Relaxed point defects in Hf4Sn4Ni5 (P-43m)

Each is one defect in a periodic cell, named by the atoms that it adds and removes. Nearby atoms may have rearranged, and its site needn't be the most stable one. Unless it was free, the lattice is the bulk crystal's, which may come from another functional.

One interstitial O atom (Hf4Ni5OSn4), relaxed in r2SCAN with the lattice free:
14
Lattice="6.2776 -0.1143 -0.0711 -0.1144 6.1957 0.1154 -0.0719 0.116 6.1836" pbc="T T T"
Ni -0.031 3.062 0.059
Ni 2.886 0.152 0.173
Hf 4.471 4.549 1.415
Sn 4.619 1.463 1.571
Hf 1.475 1.615 1.612
Sn 1.274 4.672 1.845
Ni 6.19 0.01 3.119
Ni 3.075 3.056 3.069
Sn 4.862 4.356 4.396
Hf 4.582 1.443 4.68
Sn 1.474 1.646 4.66
Hf 1.604 4.622 4.797
O 3.27 4.648 5.914
Ni -0.015 6.077 6.112
